Relaxed surfaces of ScAl2Ni3 (P-3m1)

Miller indices refer to the conventional cell with roughly a = 4.2 Å, c = 5.1 Å. A slab's termination, or an adsorbate's site, needn't be the most stable one. Unless it was free, the lattice is the bulk crystal's, which may come from another functional.

A (01-12) slab (8 Al, 12 Ni and 4 Sc atoms), relaxed in r2SCAN:
24
Lattice="4.168 0 0 0 8.8786 0 0 0 21.3365" pbc="T T F"
Sc 0 8.833 7.295
Al 0 2.967 7.526
Al 0 5.868 7.552
Ni 2.084 1.548 7.667
Ni 2.084 4.482 7.673
Ni 2.084 7.182 7.752
Ni 0 1.316 9.614
Sc 2.084 2.92 9.616
Ni 0 4.483 9.57
Ni 0 7.41 9.592
Al 2.084 8.804 9.594
Al 2.084 5.905 9.698
Al 0 2.9 11.638
Al 0 0.001 11.743
Ni 2.084 1.395 11.744
Sc 0 5.885 11.72
Ni 2.084 7.489 11.722
Ni 2.084 4.322 11.767
Ni 0 1.623 13.584
Ni 0 4.323 13.663
Ni 0 7.257 13.67
Al 2.084 2.937 13.785
Al 2.084 5.838 13.811
Sc 2.084 8.85 14.042

A (01-12) slab with H added as an adsorbate (16 Al, 1 H, 24 Ni and 8 Sc atoms), relaxed in r2SCAN with the first 24 atoms held:
49
Lattice="8.336 0 0 0 8.8786 0 0 0 21.3365" pbc="T T F"
Sc 0 8.833 6.045
Sc 4.168 8.833 6.045
Al 0 2.967 6.276
Al 4.168 2.967 6.276
Al 0 5.868 6.302
Al 4.168 5.868 6.302
Ni 2.084 1.548 6.417
Ni 6.252 1.548 6.417
Ni 2.084 4.482 6.423
Ni 6.252 4.482 6.423
Ni 2.084 7.182 6.502
Ni 6.252 7.182 6.502
Ni 0 4.483 8.32
Ni 4.168 4.483 8.32
Ni 0 7.41 8.342
Ni 4.168 7.41 8.342
Al 2.084 8.804 8.344
Al 6.252 8.804 8.344
Ni 0 1.316 8.364
Ni 4.168 1.316 8.364
Sc 2.084 2.92 8.366
Sc 6.252 2.92 8.366
Al 2.084 5.905 8.448
Al 6.252 5.905 8.448
Al 0 0 10.423
Al 0 2.872 10.443
Al 4.168 2.915 10.365
Ni 2.088 1.383 10.5
Ni 6.249 1.383 10.5
Ni 2.079 4.331 10.5
Ni 6.257 4.331 10.5
Sc 0 5.891 10.479
Sc 4.168 5.879 10.459
Ni 2.078 7.491 10.481
Ni 6.258 7.491 10.481
Al 4.168 8.874 10.499
Ni 4.168 1.668 12.318
Ni 0 1.478 12.379
Ni 0 4.322 12.418
Ni 4.168 4.322 12.403
Ni 4.168 7.206 12.418
Ni 0 7.397 12.437
Al 2.055 2.937 12.509
Al 6.281 2.937 12.509
Al 2.058 5.841 12.546
Al 6.278 5.841 12.546
Sc 2.167 8.848 12.809
Sc 6.169 8.848 12.809
H 0 0.033 13.336

A (01-12) slab with N added as an adsorbate (16 Al, 1 N, 24 Ni and 8 Sc atoms), relaxed in r2SCAN with the first 24 atoms held:
49
Lattice="8.336 0 0 0 8.8786 0 0 0 21.3365" pbc="T T F"
Sc 0 8.833 6.045
Sc 4.168 8.833 6.045
Al 0 2.967 6.276
Al 4.168 2.967 6.276
Al 0 5.868 6.302
Al 4.168 5.868 6.302
Ni 2.084 1.548 6.417
Ni 6.252 1.548 6.417
Ni 2.084 4.482 6.423
Ni 6.252 4.482 6.423
Ni 2.084 7.182 6.502
Ni 6.252 7.182 6.502
Ni 0 4.483 8.32
Ni 4.168 4.483 8.32
Ni 0 7.41 8.342
Ni 4.168 7.41 8.342
Al 2.084 8.804 8.344
Al 6.252 8.804 8.344
Ni 0 1.316 8.364
Ni 4.168 1.316 8.364
Sc 2.084 2.92 8.366
Sc 6.252 2.92 8.366
Al 2.084 5.905 8.448
Al 6.252 5.905 8.448
Al 0 2.908 10.377
Al 4.168 2.909 10.365
Sc 4.168 5.886 10.448
Ni 2.097 7.5 10.448
Ni 6.239 7.5 10.448
Al 4.168 0.001 10.502
Ni 2.09 1.388 10.495
Ni 6.246 1.388 10.495
Ni 2.093 4.329 10.481
Ni 6.243 4.329 10.481
Sc 0 5.899 10.474
Al 0 -0.001 10.59
Ni 4.168 1.648 12.314
Ni 0 1.782 12.408
Ni 0 4.326 12.423
Ni 4.168 4.334 12.397
Ni 4.168 7.201 12.409
Al 2.11 2.966 12.515
Al 6.226 2.966 12.515
Al 2.108 5.784 12.555
Al 6.228 5.784 12.555
Ni 0 6.981 12.601
N 0 8.827 12.848
Sc 2.076 8.846 12.824
Sc 6.26 8.846 12.824

A (01-12) slab (16 Al, 24 Ni and 8 Sc atoms), relaxed in HSE06+D4 with the first 24 atoms held:
48
Lattice="8.336 0 0 0 8.8786 0 0 0 21.3365" pbc="T T F"
Sc 0 8.833 6.045
Sc 4.168 8.833 6.045
Al 0 2.967 6.276
Al 4.168 2.967 6.276
Al 0 5.868 6.302
Al 4.168 5.868 6.302
Ni 2.084 1.548 6.417
Ni 6.252 1.548 6.417
Ni 2.084 4.482 6.423
Ni 6.252 4.482 6.423
Ni 2.084 7.182 6.502
Ni 6.252 7.182 6.502
Ni 0 4.483 8.32
Ni 4.168 4.483 8.32
Ni 0 7.41 8.342
Ni 4.168 7.41 8.342
Al 2.084 8.804 8.344
Al 6.252 8.804 8.344
Ni 0 1.316 8.364
Ni 4.168 1.316 8.364
Sc 2.084 2.92 8.366
Sc 6.252 2.92 8.366
Al 2.084 5.905 8.448
Al 6.252 5.905 8.448
Al 0 0.011 10.44
Al 4.168 0.011 10.44
Ni 2.084 1.411 10.439
Ni 6.252 1.411 10.439
Al 0 2.93 10.362
Al 4.168 2.93 10.362
Sc 0 5.905 10.441
Sc 4.168 5.905 10.441
Ni 2.084 7.5 10.411
Ni 6.252 7.5 10.411
Ni 2.084 4.348 10.463
Ni 6.252 4.348 10.463
Ni 0 1.621 12.261
Ni 4.168 1.621 12.261
Ni 0 4.356 12.369
Ni 4.168 4.356 12.369
Ni 0 7.31 12.354
Ni 4.168 7.31 12.354
Al 2.084 2.966 12.452
Al 6.252 2.966 12.452
Al 2.084 5.873 12.5
Al 6.252 5.873 12.5
Sc 2.084 8.875 12.703
Sc 6.252 8.875 12.703

A (01-12) slab with N added as an adsorbate (16 Al, 1 N, 24 Ni and 8 Sc atoms), relaxed in HSE06+D4 with the first 24 atoms held:
49
Lattice="8.336 0 0 0 8.8786 0 0 0 21.3365" pbc="T T F"
Sc 0 8.833 6.045
Sc 4.168 8.833 6.045
Al 0 2.967 6.276
Al 4.168 2.967 6.276
Al 0 5.868 6.302
Al 4.168 5.868 6.302
Ni 2.084 1.548 6.417
Ni 6.252 1.548 6.417
Ni 2.084 4.482 6.423
Ni 6.252 4.482 6.423
Ni 2.084 7.182 6.502
Ni 6.252 7.182 6.502
Ni 0 4.483 8.32
Ni 4.168 4.483 8.32
Ni 0 7.41 8.342
Ni 4.168 7.41 8.342
Al 2.084 8.804 8.344
Al 6.252 8.804 8.344
Ni 0 1.316 8.364
Ni 4.168 1.316 8.364
Sc 2.084 2.92 8.366
Sc 6.252 2.92 8.366
Al 2.084 5.905 8.448
Al 6.252 5.905 8.448
Al 0 2.925 10.344
Al 4.168 2.927 10.344
Ni 2.094 1.391 10.435
Ni 6.242 1.391 10.435
Ni 2.089 4.345 10.436
Ni 6.247 4.345 10.436
Sc 4.168 5.902 10.421
Ni 2.101 7.507 10.374
Ni 6.235 7.507 10.374
Al 0 0.008 10.537
Al 4.168 0.008 10.451
Sc 0 5.913 10.455
Ni 4.168 1.623 12.251
Ni 0 1.818 12.35
Al 2.122 2.972 12.439
Al 6.214 2.972 12.439
Ni 0 4.331 12.38
Ni 4.168 4.359 12.356
Ni 4.168 7.245 12.357
Al 2.116 5.793 12.501
Al 6.22 5.793 12.501
Ni 0 6.957 12.574
N 0 8.827 12.66
Sc 2.045 8.854 12.733
Sc 6.291 8.854 12.733
